Relaxed structures from a DFT study of a free-standing (100) film of 8 cation layers cut from α-PbO2-type (Pbcn) TiO2; indexed on a 4.5 × 5.5 × 4.9 Å cell, bare

They can include metastable forms, forms that only their symmetry keeps from distorting, and reference structures, such as a clean host or a free molecule. Many lattices were held, and may come from another functional. Learned potentials proposed many of the starting structures, and made any amorphous part.

A film (32 O and 16 Ti atoms), relaxed in r2SCAN+rVV10:
48
Lattice="4.885 0 0 0 5.4975 0 0 0 31.9" pbc="T T F"
O 0.384 0.513 6.994
O 2.827 4.994 6.994
Ti 3.867 0.651 8.052
Ti 1.424 4.857 8.052
O 2.083 0.704 9.1
O 4.525 4.804 9.1
O 4.51 2.118 9.208
O 2.067 3.39 9.208
Ti 1.149 1.884 10.292
Ti 3.592 3.624 10.292
O 2.844 2.108 11.328
O 0.401 3.4 11.328
O 0.395 0.662 11.512
O 2.838 4.846 11.513
Ti 3.669 0.948 12.551
Ti 1.226 4.56 12.552
O 2.044 0.652 13.591
O 4.487 4.855 13.591
O 4.484 2.103 13.778
O 2.042 3.404 13.778
Ti 1.214 1.795 14.817
Ti 3.656 3.712 14.817
O 2.833 2.107 15.856
O 0.391 3.4 15.856
O 0.391 0.652 16.044
O 2.833 4.856 16.044
Ti 3.656 0.964 17.084
Ti 1.214 4.544 17.083
O 2.042 0.655 18.122
O 4.485 4.853 18.122
O 4.487 2.107 18.309
O 2.044 3.402 18.309
Ti 1.226 1.812 19.348
Ti 3.668 3.698 19.349
O 2.838 2.098 20.388
O 0.395 3.411 20.388
O 0.401 0.652 20.572
O 2.844 4.858 20.572
Ti 3.592 0.876 21.608
Ti 1.149 4.634 21.608
O 2.068 0.642 22.692
O 4.51 4.868 22.692
O 4.525 2.056 22.8
O 2.083 3.454 22.8
Ti 1.424 2.109 23.848
Ti 3.867 3.401 23.848
O 2.827 2.247 24.906
O 0.384 3.263 24.906
